Relaxed structures: P42/mnm MgF2(110) on Pm-3m BaSnO3(110)

4 cells of MgF2(110) on 3 of BaSnO3(110), with [001] along [1-10]; the film is strained by −3.7% and −4.6% in the plane and +1.5% along its normal. The learned potential PET-MAD placed the film on the substrate, for up to three pairs of terminations. DFT then relaxed up to 6 Å on each side of the interface, with the rest of the substrate held and the rest of the film rigid, and the same atoms of each slab alone.

The interface (21 Ba, 96 F, 48 Mg, 63 O and 21 Sn atoms), relaxed in r2SCAN+rVV10:
249
Lattice="0 5.8312 0 -12.3698 0 0 0 0 53.76" pbc="T T F"
O -10.307 4.471 6.741
O -6.184 4.471 6.741
O -2.061 4.471 6.741
Ba -8.245 5.684 7.749
Ba -4.122 5.684 7.749
Ba 0.001 5.684 7.749
O -8.245 2.621 7.893
O -4.122 2.621 7.893
O 0.001 2.621 7.893
Sn -10.307 2.974 7.99
Sn -6.183 2.974 7.99
Sn -2.06 2.974 7.99
O -10.308 1.304 9.188
O -6.185 1.304 9.188
O -2.061 1.304 9.188
O -10.312 4.23 9.561
O -6.188 4.23 9.561
O -2.065 4.23 9.561
O -8.247 0.017 10.82
O -4.124 0.017 10.82
O -0.001 0.017 10.82
Sn -10.309 5.826 10.824
Sn -6.185 5.826 10.824
Sn -2.062 5.826 10.824
Ba -8.249 2.889 10.87
Ba -4.126 2.889 10.87
Ba -0.003 2.889 10.87
O -10.308 1.458 12.293
O -6.185 1.458 12.293
O -2.062 1.458 12.293
O -10.308 4.373 12.293
O -6.185 4.373 12.293
O -2.062 4.373 12.293
Ba -8.246 0 13.751
Ba -4.123 0 13.751
Ba 0 0 13.751
Sn -10.308 2.916 13.751
O -8.246 2.916 13.751
Sn -6.185 2.916 13.751
O -4.123 2.916 13.751
Sn -2.062 2.916 13.751
O 0 2.916 13.751
O -10.308 1.458 15.208
O -6.185 1.458 15.208
O -2.062 1.458 15.208
O -10.308 4.373 15.208
O -6.185 4.373 15.208
O -2.062 4.373 15.208
Sn -10.308 0 16.666
O -8.246 0 16.666
Sn -6.185 0 16.666
O -4.123 0 16.666
Sn -2.062 0 16.666
O 0 0 16.666
Ba -8.246 2.916 16.666
Ba -4.123 2.916 16.666
Ba 0 2.916 16.666
O -10.308 1.458 18.124
O -6.185 1.458 18.124
O -2.062 1.458 18.124
O -10.308 4.373 18.124
O -6.185 4.373 18.124
O -2.062 4.373 18.124
Ba -8.246 0 19.582
Ba -4.123 0 19.582
Ba 0 0 19.582
Sn -10.308 2.916 19.582
O -8.246 2.916 19.582
Sn -6.185 2.916 19.582
O -4.123 2.916 19.582
Sn -2.062 2.916 19.582
O 0 2.916 19.582
O -10.308 1.458 21.04
O -6.185 1.458 21.04
O -2.062 1.458 21.04
O -10.308 4.373 21.04
O -6.185 4.373 21.04
O -2.062 4.373 21.04
O -8.251 0.022 22.48
Sn -6.179 0 22.502
O -4.118 0.02 22.498
Sn -2.052 0.003 22.509
O -0.002 0.012 22.461
Ba -8.211 2.896 22.472
Ba -4.151 2.901 22.483
Ba -0.01 2.907 22.471
Sn -10.324 5.827 22.495
O -10.274 4.256 23.771
O -2.086 4.274 23.793
O -6.188 4.342 23.931
O -6.185 1.406 24.007
O -10.353 1.284 24.155
O -2.022 1.302 24.162
O -8.237 2.67 25.297
O -4.127 2.685 25.266
O -0.011 2.869 25.307
Sn -10.3 2.963 25.29
Sn -2.085 2.988 25.315
Sn -6.181 2.905 25.447
Ba -8.185 5.737 25.363
Ba -4.195 5.764 25.467
Ba -0.006 5.703 25.724
O -10.106 4.378 26.599
O -2.283 4.411 26.644
O -6.129 4.299 26.84
F -6.141 1.381 26.993
F -12.236 1.318 27.857
F -12.302 4.374 28.027
F -8.249 5.763 27.962
F -4.185 2.856 28.364
Mg -9.463 4.284 28.449
Mg -6.255 5.515 28.381
F -4.262 5.824 28.414
Mg -2.848 4.317 28.546
F -7.96 3.031 28.557
F -10.336 2.686 29.032
Mg -6.039 2.684 28.998
F -1.875 0.064 29.095
Mg -12.279 2.822 29.148
F -1.842 2.751 29.059
F -10.314 5.82 29.245
Mg -8.892 1.37 29.277
Mg -12.283 5.795 29.311
Mg -3.271 1.435 29.468
F -6.949 1.046 29.568
F -5.984 4.352 29.966
F -12.205 1.446 30.523
F -4.946 1.8 30.465
F -12.184 4.271 30.516
F -2.847 4.336 31.05
F -8.891 4.369 31.074
F -2.598 1.428 31.235
F -8.975 1.465 31.156
F -6.994 2.886 32.228
F -6.995 0.052 32.31
Mg -5.702 1.482 32.396
F -10.758 2.887 32.435
Mg -8.886 2.934 32.419
Mg -2.707 2.931 32.449
Mg -5.823 4.384 32.37
F -10.764 5.818 32.409
Mg -8.888 5.807 32.415
F -4.569 5.801 32.384
Mg -12.011 1.442 32.48
F -0.849 2.915 32.543
Mg -11.973 4.344 32.47
Mg -2.696 5.777 32.458
F -0.838 5.783 32.495
F -4.569 2.988 32.622
F -8.88 1.45 33.762
F -2.695 1.45 33.762
F -8.88 4.366 33.762
F -2.695 4.366 33.762
F -11.97 1.451 34.425
F -5.786 1.451 34.425
F -11.97 4.366 34.425
F -5.786 4.366 34.425
Mg -8.878 1.451 35.74
Mg -2.693 1.451 35.74
Mg -11.971 2.909 35.739
F -10.106 2.911 35.741
F -7.651 2.906 35.737
Mg -5.786 2.909 35.739
F -3.921 2.911 35.741
F -1.466 2.906 35.737
Mg -8.878 4.367 35.74
Mg -2.693 4.367 35.74
Mg -11.971 5.824 35.739
F -10.106 5.827 35.741
F -7.651 5.822 35.737
Mg -5.786 5.824 35.739
F -3.921 5.827 35.741
F -1.466 5.822 35.737
F -11.972 1.45 37.054
F -5.787 1.45 37.054
F -11.972 4.366 37.054
F -5.787 4.366 37.054
F -8.878 1.451 37.717
F -2.693 1.451 37.717
F -8.878 4.366 37.717
F -2.693 4.366 37.717
Mg -11.971 1.451 39.031
Mg -5.786 1.451 39.031
F -10.744 2.906 39.029
Mg -8.878 2.909 39.031
F -7.014 2.911 39.033
F -4.559 2.906 39.029
Mg -2.693 2.909 39.031
F -0.829 2.911 39.033
Mg -11.971 4.367 39.031
Mg -5.786 4.367 39.031
F -10.744 5.822 39.029
Mg -8.878 5.824 39.031
F -7.014 5.827 39.033
F -4.559 5.822 39.029
Mg -2.693 5.824 39.031
F -0.829 5.827 39.033
F -8.88 1.45 40.346
F -2.695 1.45 40.346
F -8.88 4.366 40.346
F -2.695 4.366 40.346
F -11.97 1.451 41.008
F -5.786 1.451 41.008
F -11.97 4.366 41.008
F -5.786 4.366 41.008
Mg -11.97 2.909 42.279
F -10.108 2.908 42.35
Mg -5.785 2.909 42.279
F -3.923 2.908 42.35
Mg -11.97 5.824 42.279
F -10.108 5.824 42.35
Mg -5.785 5.824 42.279
F -3.923 5.824 42.35
Mg -8.878 1.451 42.4
Mg -2.693 1.451 42.4
F -7.648 2.909 42.351
F -1.463 2.909 42.351
Mg -8.878 4.366 42.4
Mg -2.693 4.366 42.4
F -7.648 5.824 42.351
F -1.463 5.824 42.351
F -11.968 1.45 43.605
F -5.783 1.45 43.605
F -11.968 4.366 43.605
F -5.783 4.366 43.605
F -8.882 1.452 44.392
F -2.697 1.452 44.392
F -8.882 4.367 44.392
F -2.697 4.367 44.392
Mg -11.97 1.45 45.5
Mg -5.785 1.45 45.5
Mg -11.97 4.366 45.5
Mg -5.785 4.366 45.5
F -10.785 2.908 45.773
Mg -8.877 2.912 45.839
F -6.972 2.907 45.754
F -4.601 2.908 45.773
Mg -2.692 2.912 45.839
F -0.787 2.907 45.754
F -10.785 5.824 45.773
Mg -8.877 5.827 45.839
F -6.972 5.823 45.754
F -4.601 5.824 45.773
Mg -2.692 5.827 45.839
F -0.787 5.823 45.754
F -8.868 1.454 47.028
F -2.683 1.454 47.028
F -8.868 4.37 47.028
F -2.683 4.37 47.028

The strained slab of P42/mnm MgF2(110) alone (96 F and 48 Mg atoms), relaxed in r2SCAN+rVV10:
144
Lattice="0 5.8312 0 -12.3698 0 0 0 0 33.6" pbc="T T F"
F -11.723 1.456 7.179
F -5.539 1.456 7.179
F -11.697 4.372 7.185
F -5.513 4.371 7.184
F -7.762 2.919 8.106
F -1.577 2.919 8.106
F -7.762 5.824 8.106
F -1.577 5.824 8.106
Mg -11.999 2.914 8.33
Mg -5.814 2.913 8.33
Mg -11.999 5.829 8.331
Mg -5.814 5.829 8.331
Mg -2.703 1.456 8.65
Mg -8.906 4.371 8.644
Mg -2.721 4.371 8.644
Mg -8.888 1.456 8.65
F -10.112 0.005 8.765
F -3.927 0.005 8.765
F -10.112 2.906 8.765
F -3.927 2.906 8.764
F -12.219 1.456 9.758
F -6.034 1.455 9.758
F -12.209 4.371 9.758
F -6.024 4.371 9.759
F -8.729 1.454 10.556
F -2.545 1.454 10.555
F -8.734 4.37 10.552
F -2.55 4.37 10.552
F -10.726 2.912 11.697
F -4.541 2.912 11.697
F -10.726 5.829 11.697
F -4.541 5.829 11.697
Mg -11.977 1.455 11.754
Mg -5.792 1.455 11.754
Mg -11.975 4.37 11.754
Mg -5.79 4.37 11.754
Mg -8.856 2.913 11.869
F -6.994 2.913 11.919
Mg -2.671 2.913 11.869
F -0.809 2.913 11.919
Mg -8.856 5.827 11.869
F -6.994 5.827 11.919
Mg -2.671 5.827 11.869
F -0.809 5.827 11.919
F -8.888 1.454 13.15
F -2.703 1.454 13.15
F -8.888 4.37 13.15
F -2.703 4.37 13.15
F -11.979 1.454 13.813
F -5.794 1.454 13.813
F -11.979 4.37 13.813
F -5.794 4.37 13.813
Mg -8.886 1.455 15.128
Mg -2.701 1.455 15.128
Mg -11.979 2.912 15.128
F -10.114 2.915 15.13
F -7.659 2.91 15.126
Mg -5.794 2.912 15.128
F -3.929 2.915 15.13
F -1.474 2.91 15.126
Mg -8.886 4.371 15.128
Mg -2.701 4.371 15.128
Mg -11.979 5.828 15.128
F -10.114 5.83 15.13
F -7.659 5.826 15.126
Mg -5.794 5.828 15.128
F -3.929 5.83 15.13
F -1.474 5.826 15.126
F -11.98 1.454 16.442
F -5.795 1.454 16.442
F -11.98 4.37 16.442
F -5.795 4.37 16.442
F -8.886 1.454 17.105
F -2.701 1.454 17.105
F -8.886 4.37 17.105
F -2.701 4.37 17.105
Mg -11.979 1.455 18.419
Mg -5.794 1.455 18.419
F -10.752 2.91 18.417
Mg -8.886 2.912 18.419
F -7.022 2.915 18.421
F -4.567 2.91 18.417
Mg -2.701 2.912 18.419
F -0.837 2.915 18.421
Mg -11.979 4.371 18.419
Mg -5.794 4.371 18.419
F -10.752 5.826 18.417
Mg -8.886 5.828 18.419
F -7.022 5.83 18.421
F -4.567 5.826 18.417
Mg -2.701 5.828 18.419
F -0.837 5.83 18.421
F -8.888 1.454 19.734
F -2.703 1.454 19.734
F -8.888 4.37 19.734
F -2.703 4.37 19.734
F -11.979 1.454 20.397
F -5.794 1.454 20.397
F -11.979 4.37 20.397
F -5.794 4.37 20.397
Mg -11.978 2.913 21.667
F -10.116 2.912 21.738
F -7.656 2.912 21.739
Mg -5.793 2.913 21.667
F -3.931 2.912 21.738
F -1.471 2.912 21.739
Mg -11.978 5.828 21.667
F -10.116 5.827 21.738
F -7.656 5.828 21.739
Mg -5.793 5.828 21.667
F -3.931 5.827 21.738
F -1.471 5.828 21.739
Mg -8.886 1.454 21.788
Mg -2.701 1.454 21.788
Mg -8.886 4.37 21.788
Mg -2.701 4.37 21.788
F -11.976 1.454 22.993
F -5.791 1.454 22.993
F -11.976 4.37 22.993
F -5.791 4.37 22.993
F -8.89 1.456 23.78
F -2.705 1.456 23.78
F -8.89 4.371 23.78
F -2.705 4.371 23.78
Mg -11.978 1.454 24.888
Mg -5.793 1.454 24.888
Mg -11.978 4.37 24.888
Mg -5.793 4.37 24.888
F -6.98 2.911 25.143
F -0.795 2.911 25.143
F -6.98 5.827 25.143
F -0.795 5.827 25.143
Mg -8.885 0 25.227
Mg -2.7 0 25.227
F -10.793 2.912 25.161
Mg -8.885 2.916 25.227
F -4.609 2.912 25.161
Mg -2.7 2.916 25.227
F -10.793 5.828 25.161
F -4.609 5.828 25.161
F -8.876 1.458 26.416
F -2.691 1.458 26.416
F -8.876 4.373 26.416
F -2.691 4.373 26.416
